Relaxed structures: P-3m1 MgCl2(0001) on F-43m GaP(110)

11 cells of MgCl2(0001) on 6 of GaP(110), with [5-4-10] along [1-1-1]; the film is strained by +3.6% and −2.8% in the plane and −0.1% along its normal. The learned potential PET-MAD placed the film on the substrate, for up to three pairs of terminations. DFT then relaxed up to 6 Å on each side of the interface, with the rest of the substrate held and the rest of the film rigid, and the same atoms of each slab alone.

The interface (88 Cl, 60 Ga, 44 Mg and 60 P atoms), relaxed in r2SCAN+rVV10:
252
Lattice="7.6854 5.4344 0 -7.6854 10.8689 0 0 0 56" pbc="T T F"
P -0.006 1.202 7.422
P -3.849 6.637 7.422
P -0.006 6.637 7.422
P 3.837 6.637 7.422
P -3.849 12.071 7.422
P -0.006 12.071 7.422
Ga 1.916 2.338 8.022
Ga -1.927 7.773 8.022
Ga 1.915 7.773 8.022
Ga 5.758 7.773 8.022
Ga -1.927 13.207 8.022
Ga 1.916 13.207 8.022
Ga -0.001 0.001 9.472
Ga -3.843 5.435 9.472
Ga 0 5.435 9.472
Ga 3.842 5.435 9.472
Ga -3.843 10.87 9.472
Ga 0 10.87 9.472
P -1.923 4.078 9.558
P 1.919 4.078 9.558
P 5.762 4.078 9.558
P -5.766 9.512 9.558
P -1.923 9.512 9.558
P 1.919 9.512 9.558
P -0.001 1.336 11.449
P -3.843 6.77 11.449
P -0.001 6.77 11.449
P 3.842 6.77 11.449
P -3.843 12.204 11.449
P -0.001 12.204 11.449
Ga 1.922 2.704 11.486
Ga -1.92 8.138 11.486
Ga 1.922 8.138 11.486
Ga 5.765 8.138 11.486
Ga -1.92 13.572 11.486
Ga 1.922 13.572 11.486
Ga 0 0 13.385
P -1.921 4.076 13.385
P 1.921 4.076 13.385
P 5.764 4.076 13.385
Ga -3.843 5.434 13.385
Ga 0 5.434 13.385
Ga 3.843 5.434 13.385
P -5.764 9.51 13.385
P -1.921 9.51 13.385
P 1.921 9.51 13.385
Ga -3.843 10.869 13.385
Ga 0 10.869 13.385
P 0 1.359 15.306
Ga -1.921 2.717 15.306
Ga 1.921 2.717 15.306
P -3.843 6.793 15.306
P 0 6.793 15.306
P 3.843 6.793 15.306
Ga -5.764 8.152 15.306
Ga -1.921 8.152 15.306
Ga 1.921 8.152 15.306
P -3.843 12.227 15.306
P 0 12.227 15.306
Ga -1.921 13.586 15.306
Ga 0 0 17.228
P -1.921 4.076 17.228
P 1.921 4.076 17.228
P 5.764 4.076 17.228
Ga -3.843 5.434 17.228
Ga 0 5.434 17.228
Ga 3.843 5.434 17.228
P -5.764 9.51 17.228
P -1.921 9.51 17.228
P 1.921 9.51 17.228
Ga -3.843 10.869 17.228
Ga 0 10.869 17.228
P 0 1.359 19.149
Ga -1.921 2.717 19.149
Ga 1.921 2.717 19.149
P -3.843 6.793 19.149
P 0 6.793 19.149
P 3.843 6.793 19.149
Ga -5.764 8.152 19.149
Ga -1.921 8.152 19.149
Ga 1.921 8.152 19.149
P -3.843 12.227 19.149
P 0 12.227 19.149
Ga -1.921 13.586 19.149
P -1.923 4.057 21.086
P 1.922 4.057 21.089
Ga -0.001 5.421 21.052
Ga 3.844 5.421 21.052
P -5.762 9.49 21.09
P -1.922 9.492 21.085
P 1.919 9.493 21.08
Ga -3.843 10.859 21.055
Ga -0.002 10.86 21.054
Ga 3.841 10.858 21.054
P -1.92 14.925 21.088
Ga 0.002 16.291 21.054
P 0.001 1.369 22.984
P -3.845 6.798 22.989
P -0.004 6.798 22.983
P 3.844 6.801 22.98
Ga 1.919 8.158 23.044
P -3.846 12.242 22.985
P -0.002 12.239 22.986
Ga -1.92 2.729 23.061
Ga 1.921 2.735 23.069
Ga -5.765 8.165 23.071
Ga -1.925 8.162 23.057
Ga -1.923 13.601 23.067
Ga 0.002 5.06 24.518
Ga 3.844 5.065 24.515
Ga -3.852 10.501 24.513
Ga -0.001 10.491 24.507
Ga 3.845 10.483 24.512
Ga -0.002 15.932 24.514
P -1.917 3.911 25.113
P 1.925 3.927 25.12
P 1.919 9.339 25.089
P -5.769 9.361 25.119
P -1.929 9.362 25.097
P -1.922 14.792 25.116
Cl 0.497 2.668 28.383
Cl 4.001 3.662 28.386
Cl 1.197 6.148 28.408
Cl 4.689 7.121 28.385
Cl -5.041 7.583 28.432
Cl -4.354 11.06 28.37
Cl -0.855 12.032 28.386
Cl -0.174 15.521 28.377
Cl -2.294 5.173 28.464
Cl -1.552 8.587 28.496
Cl 1.914 9.607 28.512
Mg 1.918 4.156 29.74
Mg 5.412 5.149 29.744
Mg -6.462 11.575 29.744
Mg -2.961 12.562 29.737
Mg 0.538 13.546 29.743
Mg -1.574 3.167 29.758
Mg -0.869 6.629 29.847
Mg 2.621 7.614 29.801
Mg -3.657 9.097 29.788
Mg -0.17 10.091 29.847
Mg 3.322 11.083 29.866
Cl 2.631 2.185 31.109
Cl -0.15 4.636 31.146
Cl 3.329 5.631 31.129
Cl 6.818 6.627 31.119
Cl -5.756 9.613 31.118
Cl -1.556 14.049 31.105
Cl -2.963 7.144 31.211
Cl 0.551 8.106 31.206
Cl 4.051 9.082 31.175
Cl -2.277 10.617 31.153
Cl 1.215 11.612 31.19
Cl 0.615 2.724 34.237
Cl 4.108 3.712 34.237
Cl -2.18 5.194 34.237
Cl 1.314 6.182 34.237
Cl 4.807 7.17 34.237
Cl -4.974 7.664 34.237
Cl -1.481 8.652 34.237
Cl 2.012 9.64 34.237
Cl -4.276 11.122 34.237
Cl -0.782 12.11 34.237
Cl -0.084 15.568 34.237
Mg -1.476 3.222 35.6
Mg 2.017 4.21 35.6
Mg 5.511 5.198 35.6
Mg -0.778 6.68 35.6
Mg 2.716 7.668 35.6
Mg -3.572 9.15 35.6
Mg -0.079 10.139 35.6
Mg 3.415 11.127 35.6
Mg -6.367 11.621 35.6
Mg -2.874 12.609 35.6
Mg 0.62 13.597 35.6
Cl -0.772 1.251 36.962
Cl 2.722 2.239 36.962
Cl -0.073 4.71 36.962
Cl 3.42 5.698 36.962
Cl -2.868 7.18 36.962
Cl 0.626 8.168 36.962
Cl 4.119 9.156 36.962
Cl -5.662 9.65 36.962
Cl -2.169 10.638 36.962
Cl 1.324 11.626 36.962
Cl -1.47 14.096 36.962
Cl 0.615 2.724 40.077
Cl 4.108 3.712 40.077
Cl -2.18 5.194 40.077
Cl 1.314 6.182 40.077
Cl 4.807 7.17 40.077
Cl -4.974 7.664 40.077
Cl -1.481 8.652 40.077
Cl 2.012 9.64 40.077
Cl -4.276 11.122 40.077
Cl -0.782 12.11 40.077
Cl -0.084 15.568 40.077
Mg -1.476 3.222 41.441
Mg 2.017 4.21 41.441
Mg 5.511 5.198 41.441
Mg -0.778 6.68 41.441
Mg 2.716 7.668 41.441
Mg -3.572 9.15 41.441
Mg -0.079 10.139 41.441
Mg 3.415 11.127 41.441
Mg -6.367 11.621 41.441
Mg -2.874 12.609 41.441
Mg 0.62 13.597 41.441
Cl -0.772 1.251 42.802
Cl 2.722 2.239 42.802
Cl -0.073 4.71 42.802
Cl 3.42 5.698 42.802
Cl -2.868 7.18 42.802
Cl 0.626 8.168 42.802
Cl 4.119 9.156 42.802
Cl -5.662 9.65 42.802
Cl -2.169 10.638 42.802
Cl 1.324 11.626 42.802
Cl -1.47 14.096 42.802
Cl 0.706 2.76 45.87
Cl 4.199 3.749 45.87
Cl -2.089 5.231 45.87
Cl 1.404 6.219 45.87
Cl 4.898 7.207 45.87
Cl -4.883 7.701 45.87
Cl -1.39 8.689 45.87
Cl 2.103 9.677 45.87
Cl -4.185 11.159 45.87
Cl -0.692 12.147 45.87
Cl 0.007 15.605 45.87
Mg -1.379 3.26 47.231
Mg 2.114 4.248 47.231
Mg 5.607 5.236 47.231
Mg -0.681 6.718 47.231
Mg 2.813 7.706 47.231
Mg -3.475 9.188 47.231
Mg 0.018 10.176 47.231
Mg 3.511 11.164 47.231
Mg -6.27 11.658 47.231
Mg -2.777 12.646 47.231
Mg 0.717 13.635 47.231
Cl -0.674 1.293 48.599
Cl 2.819 2.281 48.599
Cl 0.025 4.751 48.599
Cl 3.518 5.739 48.599
Cl -2.77 7.221 48.599
Cl 0.723 8.209 48.599
Cl 4.217 9.197 48.599
Cl -5.565 9.691 48.599
Cl -2.072 10.679 48.599
Cl 1.422 11.668 48.599
Cl -1.373 14.138 48.599

The strained slab of P-3m1 MgCl2(0001) alone (88 Cl and 44 Mg atoms), relaxed in r2SCAN+rVV10:
132
Lattice="7.6854 5.4344 0 -7.6854 10.8689 0 0 0 33.6" pbc="T T F"
Cl 0.508 2.67 6.712
Cl 4.001 3.66 6.712
Cl -2.287 5.142 6.714
Cl 1.207 6.129 6.713
Cl 4.701 7.118 6.714
Cl -5.081 7.612 6.712
Cl -1.587 8.602 6.713
Cl 1.906 9.589 6.712
Cl -4.382 11.071 6.713
Cl -0.888 12.059 6.714
Cl -0.191 15.517 6.714
Mg -1.581 3.175 8.084
Mg 1.912 4.162 8.084
Mg 5.405 5.151 8.084
Mg -0.883 6.634 8.084
Mg 2.611 7.622 8.084
Mg -3.677 9.104 8.084
Mg -0.183 10.093 8.085
Mg 3.309 11.08 8.084
Mg -6.471 11.573 8.085
Mg -2.979 12.562 8.084
Mg 0.516 13.551 8.084
Cl 2.623 2.192 9.446
Cl -0.174 4.663 9.446
Cl 3.32 5.651 9.445
Cl 6.814 6.638 9.445
Cl -2.967 7.133 9.445
Cl 0.526 8.121 9.446
Cl 4.02 9.11 9.444
Cl -5.762 9.602 9.447
Cl -2.268 10.591 9.446
Cl 1.225 11.58 9.446
Cl -1.57 14.05 9.445
Cl 0.618 2.724 12.526
Cl 4.111 3.712 12.526
Cl -2.177 5.194 12.526
Cl 1.316 6.182 12.526
Cl 4.809 7.17 12.526
Cl -4.972 7.664 12.526
Cl -1.479 8.652 12.526
Cl 2.015 9.64 12.526
Cl -4.273 11.122 12.526
Cl -0.78 12.11 12.526
Cl -0.081 15.569 12.526
Mg -1.474 3.222 13.889
Mg 2.02 4.21 13.889
Mg 5.513 5.198 13.889
Mg -0.775 6.68 13.889
Mg 2.718 7.669 13.889
Mg -3.57 9.151 13.889
Mg -0.076 10.139 13.889
Mg 3.417 11.127 13.889
Mg -6.364 11.621 13.889
Mg -2.871 12.609 13.889
Mg 0.622 13.597 13.889
Cl -0.769 1.251 15.25
Cl 2.724 2.24 15.25
Cl -0.071 4.71 15.25
Cl 3.423 5.698 15.25
Cl -2.865 7.18 15.25
Cl 0.628 8.168 15.25
Cl 4.122 9.156 15.25
Cl -5.66 9.65 15.25
Cl -2.167 10.638 15.25
Cl 1.327 11.626 15.25
Cl -1.468 14.096 15.25
Cl 0.618 2.724 18.366
Cl 4.111 3.712 18.366
Cl -2.177 5.194 18.366
Cl 1.316 6.182 18.366
Cl 4.809 7.17 18.366
Cl -4.972 7.664 18.366
Cl -1.479 8.652 18.366
Cl 2.015 9.64 18.366
Cl -4.273 11.122 18.366
Cl -0.78 12.11 18.366
Cl -0.081 15.569 18.366
Mg -1.474 3.222 19.729
Mg 2.02 4.21 19.729
Mg 5.513 5.198 19.729
Mg -0.775 6.68 19.729
Mg 2.718 7.669 19.729
Mg -3.57 9.151 19.729
Mg -0.076 10.139 19.729
Mg 3.417 11.127 19.729
Mg -6.364 11.621 19.729
Mg -2.871 12.609 19.729
Mg 0.622 13.597 19.729
Cl -0.769 1.251 21.09
Cl 2.724 2.24 21.09
Cl -0.071 4.71 21.09
Cl 3.423 5.698 21.09
Cl -2.865 7.18 21.09
Cl 0.628 8.168 21.09
Cl 4.122 9.156 21.09
Cl -5.66 9.65 21.09
Cl -2.167 10.638 21.09
Cl 1.327 11.626 21.09
Cl -1.468 14.096 21.09
Cl 0.708 2.761 24.159
Cl 4.202 3.749 24.159
Cl -2.086 5.231 24.159
Cl 1.407 6.219 24.159
Cl 4.9 7.207 24.159
Cl -4.881 7.701 24.159
Cl -1.388 8.689 24.159
Cl 2.106 9.677 24.159
Cl -4.182 11.159 24.159
Cl -0.689 12.147 24.159
Cl 0.01 15.606 24.159
Mg -1.377 3.26 25.52
Mg 2.116 4.248 25.52
Mg 5.61 5.236 25.52
Mg -0.678 6.718 25.52
Mg 2.815 7.706 25.52
Mg -3.473 9.188 25.52
Mg 0.02 10.177 25.52
Mg 3.514 11.165 25.52
Mg -6.268 11.659 25.52
Mg -2.774 12.647 25.52
Mg 0.719 13.635 25.52
Cl -0.672 1.293 26.888
Cl 2.822 2.281 26.888
Cl 0.027 4.751 26.888
Cl 3.521 5.739 26.888
Cl -2.768 7.221 26.888
Cl 0.726 8.209 26.888
Cl 4.219 9.198 26.888
Cl -5.562 9.692 26.888
Cl -2.069 10.68 26.888
Cl 1.424 11.668 26.888
Cl -1.37 14.138 26.888
